Relaxed structures: R-3m RbHoO2(10-14) on C2/c Nb2O5(111)

2 cells of RbHoO2(10-14) on 1 of Nb2O5(111), with [1-210] along [1-10]; the film is strained by +0.9% and −4.7% in the plane and +1.8% along its normal. The learned potential PET-MAD placed the film on the substrate, for up to three pairs of terminations. DFT then relaxed up to 6 Å on each side of the interface, with the rest of the substrate held and the rest of the film rigid, and the same atoms of each slab alone.

The interface (16 Ho, 24 Nb, 92 O and 16 Rb atoms), relaxed in r2SCAN+rVV10:
148
Lattice="6.8332 0 0 -0.3883 7.3682 0 0 0 53.76" pbc="T T F"
O -0.254 6.371 6.71
O 2.692 7.025 6.852
O 6.514 2.395 7.154
O 1.671 4.183 7.284
O 4.66 4.442 7.461
Nb -0.199 4.576 7.52
Nb 6.727 0.646 7.7
O 3.405 2.09 8.144
Nb 3.178 3.858 8.446
Nb 3.293 0.105 8.49
O 5.26 0.157 8.656
O 1.313 0.682 8.89
O -0.064 5.028 9.211
O 2.535 5.734 9.395
O 1.753 3.264 10.048
O 4.32 3.903 10.183
O 3.353 1.001 10.674
O 6.299 1.596 10.912
Nb 1.397 1.613 10.964
Nb 1.265 5.206 10.961
O 0.848 6.925 11.271
O 4.806 6.37 11.483
Nb 4.864 0.742 11.846
O -0.214 4.363 11.852
Nb 4.718 4.37 11.881
O 2.693 5.004 12.216
O 1.722 2.103 12.644
O 4.289 2.685 12.771
O 3.504 0.209 13.392
O 6.071 0.791 13.519
O 4.711 5.258 13.946
O 0.795 5.88 14.238
Nb 2.707 5.877 14.246
Nb 2.931 2.139 14.303
O 2.591 3.87 14.671
O 6.547 3.267 14.797
O 1.51 1.257 15.231
Nb 6.431 1.26 15.222
Nb 6.207 4.998 15.165
O 4.427 1.879 15.522
O 3.067 6.347 15.949
O 5.634 6.928 16.077
O 4.849 4.453 16.697
O 0.583 5.034 16.825
O 6.445 2.133 17.252
O 2.529 2.755 17.543
Nb 4.441 2.752 17.552
Nb 4.277 6.382 17.609
O 4.325 0.746 17.977
O 1.448 0.142 18.102
Nb 1.108 1.874 18.47
Nb 0.943 5.504 18.527
O 2.856 5.501 18.536
O 5.773 6.123 18.828
O 4.801 3.222 19.255
O 0.535 3.803 19.382
O 6.583 1.328 20.003
O 2.317 1.909 20.13
O 0.957 6.376 20.557
Nb 6.021 3.271 20.934
Nb 5.726 7.013 20.867
O 3.846 7.04 20.975
O 5.667 5.021 21.253
O 2.828 4.461 21.517
Nb 2.655 2.37 21.828
O 4.583 2.424 21.855
Nb 2.336 6.165 21.851
O 0.707 2.988 22.08
O 6.531 0.136 22.564
O 2.307 0.73 22.756
O 1.078 5.652 23.351
O 3.672 6.1 23.725
O 2.655 3.309 23.819
O 5.786 3.982 23.837
Nb 0.774 0.133 24.298
Nb 0.801 3.853 24.294
Nb 4.109 4.409 24.427
O 0.576 1.941 24.744
O 5.754 6.906 25.249
O 4.324 1.782 25.278
Nb 4.18 0.034 25.524
O 1.845 7.176 25.452
O 1.111 4.477 25.911
O 4.193 4.887 26.125
O 3.712 7.299 27.386
Rb 2.087 2.267 27.46
Rb 5.605 2.324 27.727
O 0.144 7.252 28.111
Ho 1.746 5.767 28.179
Ho 5.332 5.792 28.27
O 0.142 4.398 28.578
O 3.539 4.435 28.617
O 1.847 5.931 30.388
O 5.244 5.941 30.432
Rb 3.733 0.886 30.626
Rb 0.359 0.813 30.705
Ho 0.171 4.438 30.848
Ho 3.565 4.454 30.806
O 1.882 3.017 31.148
O 5.314 3.014 31.128
O 0.16 4.499 33.107
O 3.576 4.499 33.107
Ho 1.907 3.004 33.4
Ho 5.324 3.004 33.4
Rb 1.713 6.686 33.403
Rb 5.13 6.686 33.403
O 0.238 1.508 33.697
O 3.655 1.508 33.697
O 1.948 2.984 35.694
O 5.364 2.984 35.694
Ho 0.279 1.489 35.987
Ho 3.695 1.489 35.987
Rb 0.085 5.171 35.99
Rb 3.501 5.171 35.99
O 1.638 7.361 36.285
O 5.054 7.361 36.285
O 0.319 1.469 38.281
O 3.736 1.469 38.281
Rb 1.873 3.656 38.577
Rb 5.289 3.656 38.577
Ho 1.678 7.343 38.574
Ho 5.095 7.343 38.574
O 0.009 5.847 38.872
O 3.426 5.847 38.872
O 1.719 7.323 40.868
O 5.136 7.323 40.868
Rb 0.244 2.142 41.164
Rb 3.661 2.142 41.164
Ho 0.05 5.828 41.161
Ho 3.466 5.828 41.161
O 1.797 4.332 41.459
O 5.214 4.332 41.459
O 0.064 5.821 43.449
O 3.48 5.821 43.449
Rb 2.009 0.604 43.842
Rb 5.426 0.604 43.842
Ho 1.797 4.395 43.793
Ho 5.214 4.395 43.793
O 0.115 2.88 44.067
O 3.531 2.88 44.067
O 1.808 4.326 46.1
O 5.224 4.326 46.1
Ho 0.127 2.773 46.243
Ho 3.544 2.773 46.243
O 1.843 1.389 46.553
O 5.26 1.389 46.553
Rb -0.083 6.499 46.947
Rb 3.333 6.499 46.947

The strained slab of R-3m RbHoO2(10-14) alone (16 Ho, 32 O and 16 Rb atoms), relaxed in r2SCAN+rVV10:
64
Lattice="6.8332 0 0 -0.3883 7.3682 0 0 0 33.6" pbc="T T F"
Rb 1.988 2.463 7.289
Rb 5.405 2.463 7.296
O 0.477 0.175 7.618
O 3.894 0.174 7.618
Ho 1.805 6.172 7.923
Ho 5.221 6.172 7.922
O 0.124 4.641 8.044
O 3.54 4.64 8.044
O 1.816 6.06 10.064
O 5.233 6.06 10.064
Rb 0.307 0.968 10.311
Rb 3.723 0.969 10.31
Ho 0.135 4.551 10.331
Ho 3.551 4.551 10.331
O 1.866 3.134 10.644
O 5.283 3.133 10.644
O 0.134 4.609 12.627
O 3.551 4.609 12.627
Ho 1.882 3.115 12.921
Ho 5.298 3.115 12.921
Rb 1.688 6.796 12.923
Rb 5.104 6.796 12.923
O 0.212 1.619 13.218
O 3.629 1.619 13.218
O 1.922 3.095 15.214
O 5.339 3.095 15.214
Ho 0.253 1.6 15.508
Ho 3.67 1.6 15.508
Rb 0.059 5.282 15.51
Rb 3.476 5.282 15.51
O 2.001 0.104 15.805
O 5.417 0.104 15.805
O 0.294 1.58 17.802
O 3.71 1.58 17.802
Ho 2.041 0.086 18.095
Ho 5.458 0.086 18.095
Rb 1.847 3.767 18.097
Rb 5.264 3.767 18.097
O -0.016 5.958 18.392
O 3.4 5.958 18.392
O 2.082 0.066 20.389
O 5.498 0.066 20.389
Rb 0.219 2.253 20.684
Rb 3.635 2.253 20.684
Ho 0.024 5.939 20.682
Ho 3.441 5.939 20.682
O 1.772 4.443 20.979
O 5.189 4.443 20.979
O 0.038 5.932 22.969
O 3.455 5.932 22.969
Ho 1.772 4.506 23.314
Ho 5.188 4.506 23.314
Rb 1.984 0.715 23.363
Rb 5.401 0.715 23.363
O 0.089 2.991 23.587
O 3.506 2.991 23.587
O 1.782 4.437 25.621
O 5.199 4.437 25.621
Ho 0.102 2.884 25.764
Ho 3.518 2.884 25.764
O 1.818 1.5 26.073
O 5.234 1.5 26.073
Rb -0.109 6.609 26.467
Rb 3.308 6.609 26.467
